Relaxed structures from a DFT study of Ru on Al's site at the 1/2⟨110⟩ edge dislocation in Al (Fm-3m)

They can include metastable forms and reference structures, such as a clean host or a free molecule. Learned potentials proposed many of the starting structures, and made any amorphous part.

The defect in the dipole's cell (Al743Ru), relaxed in PBEsol with the first 506 atoms held:
744
Lattice="44.2214 0 0 0.0733 27.8419 2.4589 0 0 9.8355" pbc="T T T"
Al 5.705 1.381 0.748
Al 17.616 1.38 0.744
Al 8.663 1.494 0.717
Al 11.652 1.538 0.703
Al 14.649 1.497 0.713
Al 41.128 0.952 0.814
Al 44.054 1.094 0.795
Al 2.763 1.239 0.775
Al 20.571 1.227 0.774
Al 29.549 7.71 0.784
Al 32.38 7.662 0.786
Al 35.214 7.672 0.785
Al 38.047 7.735 0.78
Al 26.724 7.805 0.781
Al 40.875 7.838 0.775
Al 23.913 7.932 0.781
Al 43.688 7.966 0.775
Al 2.254 8.104 0.787
Al 21.132 8.079 0.795
Al 18.395 8.247 0.841
Al 4.997 8.258 0.827
Al 7.69 8.405 0.917
Al 15.707 8.394 0.939
Al 10.361 8.413 1.019
Al 13.035 8.398 1.031
Al 7.086 3.719 1.524
Al 16.238 3.718 1.517
Al 10.112 3.793 1.476
Al 13.195 3.79 1.47
Al 39.597 3.172 1.621
Al 42.499 3.298 1.605
Al 1.188 3.435 1.587
Al 22.164 3.411 1.589
Al 4.118 3.578 1.564
Al 19.221 3.568 1.561
Al 30.992 10.008 1.591
Al 33.796 9.988 1.591
Al 36.602 10.023 1.591
Al 28.193 10.083 1.593
Al 39.405 10.11 1.591
Al 25.406 10.202 1.598
Al 42.198 10.234 1.595
Al 0.751 10.38 1.605
Al 22.637 10.352 1.61
Al 3.505 10.539 1.625
Al 19.889 10.521 1.634
Al 41.995 17.297 1.618
Al 0.529 17.454 1.637
Al 3.306 17.599 1.646
Al 20.097 17.596 1.641
Al 6.101 17.719 1.649
Al 17.312 17.719 1.646
Al 8.904 17.8 1.65
Al 11.71 17.828 1.65
Al 14.514 17.8 1.649
Al 6.241 10.697 1.658
Al 17.155 10.689 1.668
Al 8.977 10.79 1.696
Al 11.7 10.8 1.716
Al 14.421 10.78 1.704
Al 11.655 6.036 2.095
Al 8.524 6.027 2.199
Al 14.783 6.018 2.173
Al 5.454 5.922 2.335
Al 17.883 5.912 2.322
Al 32.364 5.342 2.441
Al 29.497 5.393 2.436
Al 35.23 5.352 2.439
Al 38.097 5.42 2.431
Al 26.625 5.492 2.425
Al 40.967 5.527 2.42
Al 23.745 5.62 2.411
Al 43.842 5.652 2.407
Al 2.512 5.784 2.388
Al 20.845 5.761 2.386
Al 37.968 12.394 2.403
Al 40.745 12.508 2.413
Al 24.095 12.63 2.425
Al 43.51 12.657 2.426
Al 2.047 12.819 2.445
Al 21.346 12.799 2.448
Al 1.468 26.739 2.443
Al 4.394 26.88 2.424
Al 19.069 26.879 2.423
Al 7.321 27.003 2.404
Al 16.133 27.007 2.401
Al 4.802 12.976 2.467
Al 18.598 12.964 2.473
Al 7.563 13.094 2.491
Al 10.326 13.146 2.512
Al 13.083 13.143 2.515
Al 15.841 13.085 2.497
Al 43.249 19.729 2.456
Al 1.818 19.867 2.466
Al 4.633 19.992 2.464
Al 18.784 19.995 2.46
Al 7.463 20.091 2.46
Al 10.297 20.148 2.455
Al 13.13 20.15 2.454
Al 15.961 20.096 2.456
Al 42.76 26.595 2.463
Al 22.045 1.147 3.245
Al 1.297 1.166 3.244
Al 4.233 1.311 3.221
Al 19.095 1.305 3.219
Al 7.181 1.444 3.191
Al 16.135 1.446 3.186
Al 10.153 1.526 3.166
Al 13.155 1.528 3.164
Al 30.964 7.679 3.245
Al 33.797 7.66 3.245
Al 36.631 7.697 3.241
Al 28.135 7.753 3.241
Al 39.463 7.782 3.236
Al 25.316 7.866 3.239
Al 42.284 7.9 3.233
Al 0.865 8.034 3.237
Al 22.517 8.003 3.244
Al 42.077 14.936 3.246
Al 42.591 1.023 3.263
Al 3.632 8.179 3.261
Al 19.757 8.16 3.271
Al 6.349 8.34 3.325
Al 17.047 8.333 3.343
Al 0.611 15.098 3.266
Al 20.027 15.244 3.281
Al 3.373 15.255 3.282
Al 6.145 15.385 3.292
Al 17.263 15.379 3.293
Al 8.927 15.467 3.3
Al 11.709 15.494 3.305
Al 14.488 15.464 3.302
Al 0.233 22.114 3.297
Al 3.112 22.243 3.283
Al 5.983 22.359 3.272
Al 8.851 22.444 3.263
Al 14.583 22.448 3.261
Al 17.453 22.364 3.269
Al 11.717 22.477 3.258
Al 9.027 8.428 3.433
Al 11.697 8.394 3.499
Al 14.37 8.41 3.452
Al 11.652 3.796 3.923
Al 2.65 3.506 4.036
Al 20.697 3.488 4.035
Al 17.735 3.647 4
Al 5.596 3.651 4.005
Al 8.59 3.769 3.958
Al 14.726 3.768 3.95
Al 32.394 9.991 4.05
Al 35.199 9.999 4.049
Al 38.005 10.061 4.05
Al 38.147 3.118 4.088
Al 41.047 3.233 4.072
Al 23.627 3.337 4.059
Al 43.952 3.366 4.055
Al 29.592 10.04 4.051
Al 26.798 10.138 4.054
Al 40.803 10.168 4.051
Al 24.019 10.274 4.062
Al 43.587 10.305 4.057
Al 21.261 10.434 4.079
Al 2.13 10.458 4.072
Al 4.874 10.62 4.099
Al 18.521 10.609 4.109
Al 15.787 10.747 4.146
Al 7.609 10.757 4.136
Al 43.371 17.377 4.088
Al 1.915 17.529 4.102
Al 4.702 17.663 4.107
Al 18.706 17.662 4.103
Al 7.502 17.765 4.108
Al 10.307 17.821 4.109
Al 13.113 17.821 4.108
Al 15.914 17.766 4.107
Al 42.873 24.327 4.119
Al 1.567 24.467 4.101
Al 4.472 24.598 4.084
Al 18.979 24.6 4.082
Al 7.372 24.71 4.068
Al 16.072 24.715 4.065
Al 10.271 24.779 4.057
Al 13.17 24.782 4.056
Al 10.341 10.801 4.169
Al 13.059 10.794 4.173
Al 10.096 6.039 4.586
Al 13.213 6.032 4.57
Al 6.968 5.985 4.738
Al 16.353 5.978 4.715
Al 19.376 5.836 4.822
Al 3.973 5.853 4.828
Al 11.724 27.094 4.846
Al 33.797 5.339 4.899
Al 28.062 5.438 4.89
Al 30.931 5.361 4.898
Al 36.663 5.38 4.894
Al 39.532 5.47 4.885
Al 25.187 5.554 4.878
Al 42.403 5.588 4.873
Al 1.063 5.718 4.858
Al 22.299 5.689 4.859
Al 39.358 12.445 4.867
Al 42.129 12.58 4.878
Al 0.669 12.738 4.894
Al 22.72 12.714 4.894
Al 3.424 12.899 4.914
Al 19.973 12.884 4.919
Al 6.181 13.042 4.938
Al 17.221 13.032 4.944
Al 0.419 19.799 4.922
Al 3.223 19.931 4.925
Al 6.047 20.046 4.921
Al 17.374 20.05 4.917
Al 8.88 20.126 4.916
Al 14.546 20.129 4.914
Al 11.713 20.156 4.913
Al 44.226 26.667 4.911
Al 2.931 26.811 4.892
Al 20.538 26.804 4.893
Al 5.857 26.946 4.872
Al 17.601 26.947 4.871
Al 8.787 27.05 4.854
Al 14.664 27.054 4.852
Al 8.945 13.128 4.961
Al 14.462 13.121 4.967
Al 11.705 13.151 4.976
Al 8.663 1.494 5.635
Al 11.652 1.538 5.621
Al 14.649 1.497 5.631
Al 41.128 0.952 5.732
Al 44.054 1.094 5.713
Al 2.763 1.239 5.692
Al 20.571 1.227 5.692
Al 5.705 1.381 5.666
Al 17.616 1.38 5.662
Al 29.549 7.71 5.702
Al 32.38 7.662 5.704
Al 35.214 7.672 5.702
Al 38.047 7.735 5.698
Al 26.724 7.805 5.698
Al 40.875 7.838 5.693
Al 23.913 7.932 5.698
Al 43.688 7.966 5.693
Al 2.254 8.104 5.704
Al 21.132 8.079 5.712
Al 4.997 8.258 5.745
Al 40.7 14.858 5.694
Al 43.454 15.017 5.716
Al 1.99 15.178 5.734
Al 21.405 15.164 5.73
Al 4.758 15.325 5.746
Al 18.647 15.317 5.747
Al 1.674 22.179 5.749
Al 4.548 22.304 5.736
Al 18.89 22.308 5.734
Al 7.418 22.407 5.726
Al 16.018 22.412 5.723
Al 10.284 22.468 5.719
Al 13.15 22.47 5.718
Al 18.395 8.247 5.759
Al 7.69 8.405 5.835
Al 7.536 15.433 5.756
Al 15.876 15.428 5.757
Al 10.318 15.488 5.762
Al 13.099 15.486 5.763
Al 43.008 22.048 5.767
Al 10.361 8.413 5.937
Al 13.035 8.397 5.948
Al 15.707 8.394 5.856
Al 7.086 3.719 6.442
Al 16.238 3.718 6.435
Al 10.112 3.792 6.393
Al 13.195 3.789 6.388
Al 39.597 3.172 6.539
Al 42.499 3.298 6.522
Al 1.188 3.435 6.505
Al 22.164 3.411 6.507
Al 4.118 3.578 6.481
Al 19.221 3.568 6.479
Al 30.992 10.008 6.509
Al 33.796 9.988 6.508
Al 36.602 10.023 6.508
Al 28.193 10.083 6.511
Al 39.405 10.11 6.509
Al 25.406 10.202 6.516
Al 42.198 10.234 6.512
Al 0.751 10.38 6.522
Al 22.637 10.352 6.528
Al 3.505 10.539 6.543
Al 41.995 17.297 6.536
Al 5.922 24.658 6.534
Al 17.525 24.662 6.532
Al 8.822 24.752 6.52
Al 11.72 24.79 6.514
Al 14.621 24.756 6.518
Al 19.889 10.521 6.552
Al 6.241 10.697 6.576
Al 17.155 10.689 6.586
Al 8.977 10.79 6.614
Al 11.7 10.8 6.634
Al 14.421 10.78 6.622
Al 0.529 17.454 6.555
Al 3.306 17.599 6.564
Al 20.097 17.596 6.559
Al 6.101 17.719 6.567
Al 17.312 17.719 6.564
Al 8.904 17.8 6.567
Al 11.71 17.828 6.567
Al 14.514 17.8 6.566
Al 0.112 24.398 6.568
Al 3.02 24.534 6.551
Al 11.655 6.036 7.013
Al 8.525 6.027 7.116
Al 14.782 6.018 7.09
Al 17.883 5.912 7.24
Al 38.097 5.42 7.349
Al 26.625 5.492 7.343
Al 40.967 5.527 7.338
Al 23.745 5.62 7.328
Al 43.842 5.652 7.325
Al 2.512 5.784 7.306
Al 20.845 5.761 7.304
Al 5.454 5.922 7.253
Al 37.968 12.394 7.321
Al 40.745 12.508 7.331
Al 24.095 12.63 7.343
Al 43.51 12.657 7.344
Al 4.394 26.88 7.342
Al 19.069 26.879 7.341
Al 7.321 27.003 7.321
Al 16.133 27.007 7.319
Al 10.255 27.081 7.307
Al 13.195 27.084 7.307
Al 32.364 5.342 7.358
Al 29.497 5.393 7.354
Al 35.23 5.352 7.356
Al 2.047 12.819 7.362
Al 21.346 12.799 7.365
Al 4.802 12.976 7.385
Al 18.598 12.964 7.391
Al 7.563 13.094 7.408
Al 10.326 13.146 7.43
Al 13.083 13.143 7.433
Al 15.841 13.085 7.415
Al 43.249 19.729 7.374
Al 1.818 19.867 7.383
Al 4.633 19.992 7.382
Al 18.784 19.995 7.377
Al 7.463 20.091 7.377
Al 10.297 20.148 7.373
Al 13.13 20.15 7.372
Al 15.961 20.096 7.374
Al 42.76 26.595 7.38
Al 1.468 26.739 7.361
Al 4.233 1.311 8.139
Al 19.095 1.305 8.136
Al 7.181 1.444 8.108
Al 16.135 1.446 8.104
Al 10.153 1.526 8.083
Al 13.154 1.528 8.081
Al 42.591 1.023 8.18
Al 22.045 1.147 8.163
Al 1.297 1.166 8.161
Al 30.964 7.68 8.162
Al 33.797 7.66 8.162
Al 36.631 7.697 8.159
Al 28.135 7.753 8.158
Al 39.463 7.782 8.153
Al 25.316 7.866 8.156
Al 42.284 7.9 8.15
Al 0.865 8.034 8.155
Al 22.518 8.003 8.161
Al 3.632 8.179 8.178
Al 19.757 8.159 8.188
Al 6.349 8.34 8.242
Al 42.077 14.936 8.164
Al 0.611 15.098 8.184
Al 20.027 15.244 8.198
Al 3.373 15.255 8.199
Al 6.145 15.385 8.21
Al 17.263 15.379 8.211
Al 8.927 15.467 8.218
Al 11.709 15.494 8.223
Al 14.488 15.464 8.22
Al 0.233 22.114 8.215
Al 3.112 22.243 8.201
Al 5.983 22.359 8.19
Al 8.851 22.444 8.18
Al 14.583 22.448 8.178
Al 17.453 22.364 8.187
Al 11.717 22.477 8.176
Al 17.047 8.334 8.26
Al 9.026 8.428 8.35
Al 11.697 8.394 8.416
Al 14.37 8.41 8.369
Al 11.652 3.796 8.841
Al 17.735 3.647 8.917
Al 5.597 3.651 8.922
Al 8.59 3.769 8.875
Al 14.726 3.768 8.867
Al 38.147 3.118 9.005
Al 41.047 3.233 8.989
Al 23.627 3.337 8.976
Al 43.952 3.366 8.972
Al 2.649 3.506 8.953
Al 20.697 3.488 8.953
Al 29.592 10.04 8.968
Al 32.394 9.991 8.967
Al 35.199 9.999 8.967
Al 26.798 10.138 8.971
Al 38.005 10.061 8.967
Al 40.803 10.168 8.969
Al 24.019 10.274 8.979
Al 43.587 10.305 8.975
Al 21.261 10.434 8.996
Al 2.13 10.458 8.99
Al 4.874 10.62 9.017
Al 18.522 10.609 9.026
Al 43.371 17.377 9.005
Al 1.915 17.529 9.019
Al 4.702 17.663 9.024
Al 18.706 17.662 9.021
Al 7.502 17.765 9.025
Al 10.307 17.821 9.026
Al 13.113 17.821 9.025
Al 15.914 17.766 9.024
Al 42.874 24.327 9.037
Al 1.567 24.467 9.018
Al 4.472 24.598 9.001
Al 18.979 24.6 8.999
Al 7.372 24.71 8.985
Al 16.072 24.715 8.983
Al 10.271 24.779 8.975
Al 13.17 24.782 8.974
Al 15.787 10.747 9.063
Al 7.609 10.757 9.053
Al 10.341 10.801 9.086
Al 13.059 10.794 9.09
Al 10.095 6.039 9.503
Al 13.213 6.032 9.488
Al 16.352 5.978 9.631
Al 19.376 5.836 9.739
Al 3.973 5.853 9.745
Al 6.968 5.985 9.654
Al 33.797 5.339 9.816
Al 28.062 5.438 9.807
Al 30.931 5.361 9.815
Al 36.663 5.38 9.811
Al 39.532 5.47 9.802
Al 25.187 5.554 9.795
Al 42.403 5.588 9.79
Al 1.063 5.718 9.775
Al 22.299 5.689 9.777
Al 39.358 12.445 9.784
Al 42.129 12.58 9.795
Al 0.669 12.738 9.811
Al 22.72 12.714 9.812
Al 3.424 12.899 9.832
Al 19.973 12.884 9.837
Al 0.419 19.799 9.839
Al 3.223 19.932 9.842
Al 6.047 20.046 9.838
Al 17.374 20.05 9.834
Al 8.88 20.126 9.833
Al 14.546 20.129 9.831
Al 11.713 20.156 9.83
Al 44.226 26.667 9.828
Al 2.931 26.811 9.81
Al 20.538 26.804 9.81
Al 5.857 26.946 9.79
Al 17.601 26.948 9.788
Al 8.787 27.05 9.771
Al 11.724 27.094 9.764
Al 14.664 27.054 9.77
Al 6.181 13.042 9.855
Al 17.221 13.032 9.861
Al 8.945 13.128 9.878
Al 14.462 13.122 9.884
Al 11.705 13.151 9.893
Al 40.7 14.858 10.611
Al 43.454 15.017 10.633
Al 21.405 15.164 10.648
Al 7.418 22.407 10.643
Al 16.018 22.412 10.64
Al 10.284 22.468 10.636
Al 13.15 22.47 10.635
Al 1.99 15.178 10.651
Al 4.758 15.325 10.664
Al 18.647 15.317 10.664
Al 7.536 15.433 10.673
Al 15.876 15.428 10.674
Al 10.318 15.488 10.68
Al 13.099 15.486 10.681
Al 43.008 22.048 10.684
Al 1.674 22.179 10.666
Al 4.548 22.304 10.654
Al 18.89 22.308 10.651
Al 17.525 24.662 11.449
Al 8.822 24.751 11.437
Al 11.72 24.79 11.431
Al 14.621 24.756 11.435
Al 0.112 24.398 11.485
Al 3.02 24.534 11.468
Al 5.922 24.658 11.452
Al 10.255 27.081 12.225
Al 13.195 27.084 12.224
Al 38.201 0.82 0.839
Al 26.466 0.899 0.833
Al 23.526 1.057 0.801
Al 32.339 0.738 0.871
Al 35.276 0.74 0.86
Al 29.395 0.794 0.864
Al 33.776 17.037 1.519
Al 36.505 17.045 1.539
Al 28.35 17.131 1.548
Al 31.06 17.14 1.526
Al 33.805 3.032 1.648
Al 27.992 3.135 1.636
Al 30.899 3.056 1.647
Al 36.702 3.073 1.64
Al 25.086 3.259 1.615
Al 39.252 17.133 1.583
Al 25.606 17.255 1.577
Al 22.859 17.439 1.616
Al 32.406 19.507 2.129
Al 35.094 19.442 2.178
Al 29.761 19.614 2.151
Al 37.788 19.42 2.322
Al 27.073 19.525 2.311
Al 32.405 12.332 2.388
Al 35.184 12.339 2.392
Al 29.63 12.378 2.393
Al 26.858 12.484 2.405
Al 40.493 19.575 2.419
Al 24.358 19.713 2.416
Al 22.018 26.722 2.446
Al 21.587 19.868 2.452
Al 36.865 26.319 2.533
Al 27.939 26.395 2.524
Al 39.821 26.449 2.491
Al 24.978 26.541 2.484
Al 30.9 26.316 2.574
Al 33.891 26.286 2.556
Al 31.037 14.71 3.168
Al 33.792 14.68 3.173
Al 36.551 14.706 3.195
Al 28.283 14.775 3.193
Al 39.317 14.79 3.222
Al 25.529 14.909 3.223
Al 33.816 0.742 3.327
Al 27.924 0.849 3.312
Al 30.865 0.767 3.335
Al 36.738 0.772 3.309
Al 39.665 0.882 3.284
Al 24.997 0.975 3.278
Al 22.779 15.078 3.255
Al 41.546 21.978 3.322
Al 23.251 22.106 3.308
Al 20.34 22.247 3.282
Al 38.561 21.837 3.406
Al 26.255 21.945 3.362
Al 32.224 21.831 3.529
Al 35.382 21.79 3.545
Al 29.421 21.904 3.497
Al 32.426 17.045 3.976
Al 35.137 17.045 3.976
Al 29.705 17.088 3.987
Al 37.876 17.078 4.02
Al 26.981 17.192 4.015
Al 32.353 3.035 4.109
Al 35.256 3.047 4.106
Al 29.445 3.089 4.103
Al 26.538 3.195 4.086
Al 40.62 17.214 4.062
Al 24.24 17.356 4.054
Al 21.483 17.524 4.089
Al 24.874 24.283 4.133
Al 21.908 24.458 4.106
Al 33.828 24.021 4.24
Al 36.928 24.042 4.186
Al 27.897 24.128 4.181
Al 39.93 24.178 4.152
Al 30.87 24.127 4.362
Al 31.091 19.436 4.644
Al 33.755 19.473 4.598
Al 36.438 19.409 4.704
Al 28.438 19.517 4.694
Al 31.017 12.358 4.849
Al 39.132 19.492 4.837
Al 25.735 19.627 4.83
Al 33.792 12.331 4.85
Al 28.245 12.429 4.859
Al 36.576 12.361 4.856
Al 25.475 12.55 4.872
Al 41.862 19.655 4.901
Al 22.982 19.795 4.895
Al 20.191 19.936 4.916
Al 41.291 26.52 4.934
Al 23.492 26.634 4.926
Al 32.412 26.328 5.044
Al 35.382 26.286 4.999
Al 29.401 26.374 5.029
Al 38.347 26.377 4.97
Al 26.455 26.462 4.966
Al 29.663 14.742 5.637
Al 32.412 14.694 5.628
Al 35.169 14.689 5.639
Al 23.525 1.058 5.721
Al 37.936 14.738 5.665
Al 26.905 14.833 5.663
Al 24.152 14.989 5.694
Al 32.338 0.742 5.795
Al 35.28 0.75 5.783
Al 29.396 0.797 5.788
Al 38.203 0.823 5.757
Al 26.464 0.903 5.757
Al 40.071 21.906 5.811
Al 24.722 22.025 5.79
Al 21.79 22.179 5.752
Al 37.015 21.793 5.931
Al 27.756 21.878 5.901
Al 30.848 21.82 6.042
Al 33.887 21.796 6.042
Al 33.78 17.046 6.436
Al 31.066 17.069 6.446
Al 25.087 3.258 6.533
Al 36.507 17.043 6.456
Al 28.34 17.121 6.461
Al 39.25 17.134 6.501
Al 25.603 17.256 6.493
Al 22.86 17.439 6.532
Al 33.803 3.033 6.569
Al 27.993 3.137 6.554
Al 30.9 3.054 6.569
Al 36.702 3.075 6.558
Al 38.44 24.105 6.632
Al 26.354 24.195 6.623
Al 41.407 24.252 6.591
Al 23.384 24.373 6.58
Al 20.444 24.531 6.551
Al 35.433 24.025 6.678
Al 32.382 24.045 6.789
Al 29.356 24.062 6.765
Al 35.119 19.415 7.105
Al 29.736 19.468 7.141
Al 32.427 19.487 7.094
Al 37.796 19.42 7.236
Al 27.05 19.515 7.232
Al 32.404 12.336 7.308
Al 35.182 12.339 7.31
Al 29.63 12.384 7.311
Al 26.859 12.482 7.322
Al 40.495 19.575 7.335
Al 24.342 19.704 7.328
Al 21.583 19.868 7.368
Al 36.871 26.332 7.448
Al 39.821 26.446 7.411
Al 24.977 26.548 7.404
Al 22.019 26.72 7.367
Al 30.901 26.33 7.487
Al 33.908 26.307 7.477
Al 27.93 26.402 7.456
Al 31.037 14.704 8.09
Al 33.786 14.688 8.09
Al 36.553 14.699 8.109
Al 28.285 14.779 8.108
Al 39.319 14.788 8.14
Al 25.522 14.896 8.137
Al 30.863 0.74 8.249
Al 33.807 0.731 8.25
Al 27.934 0.84 8.23
Al 36.745 0.779 8.233
Al 39.666 0.883 8.202
Al 24.993 0.978 8.198
Al 22.775 15.073 8.171
Al 41.549 21.978 8.241
Al 23.253 22.103 8.222
Al 20.339 22.247 8.202
Al 38.564 21.839 8.317
Al 26.269 21.921 8.32
Al 35.379 21.769 8.503
Al 29.409 21.809 8.566
Al 32.367 21.827 8.591
Al 35.14 17.025 8.899
Al 29.711 17.088 8.914
Al 32.412 17.058 8.901
Al 37.88 17.072 8.937
Al 26.962 17.153 8.934
Al 32.348 3.032 9.028
Al 35.252 3.044 9.023
Al 29.449 3.087 9.021
Al 26.542 3.192 9.002
Al 40.622 17.213 8.978
Al 24.226 17.342 8.974
Al 21.478 17.52 9.006
Al 21.91 24.455 9.022
Al 36.931 24.039 9.12
Al 27.832 24.121 9.123
Al 39.931 24.176 9.065
Al 24.876 24.276 9.059
Al 30.883 24.036 9.224
Al 33.947 24.07 9.168
Al 33.79 19.404 9.533
Al 28.362 19.411 9.622
Al 36.461 19.396 9.63
Al 31.067 19.582 9.568
Al 25.689 19.601 9.75
Al 33.791 12.335 9.766
Al 28.246 12.431 9.775
Al 31.017 12.35 9.768
Al 36.574 12.361 9.775
Al 25.477 12.55 9.79
Al 39.14 19.492 9.755
Al 41.866 19.655 9.818
Al 22.966 19.789 9.816
Al 20.186 19.937 9.835
Al 23.502 26.63 9.841
Al 29.416 26.33 9.928
Al 32.4 26.29 9.941
Al 35.4 26.31 9.934
Al 38.342 26.375 9.887
Al 26.455 26.466 9.889
Al 41.292 26.519 9.852
Al 32.407 14.7 10.549
Al 29.665 14.747 10.56
Al 35.165 14.688 10.557
Al 37.933 14.739 10.587
Al 26.907 14.836 10.585
Al 24.151 14.986 10.616
Al 40.073 21.907 10.727
Al 24.727 22.019 10.707
Al 21.79 22.179 10.669
Al 27.927 21.842 10.859
Al 37.017 21.794 10.86
Ru 30.918 21.913 10.913
Al 33.759 21.784 10.957
Al 26.4 24.171 11.539
Al 41.403 24.252 11.509
Al 23.385 24.374 11.496
Al 20.445 24.53 11.469
Al 29.446 24.042 11.593
Al 32.316 24.024 11.633
Al 35.375 23.998 11.607
Al 38.444 24.107 11.551
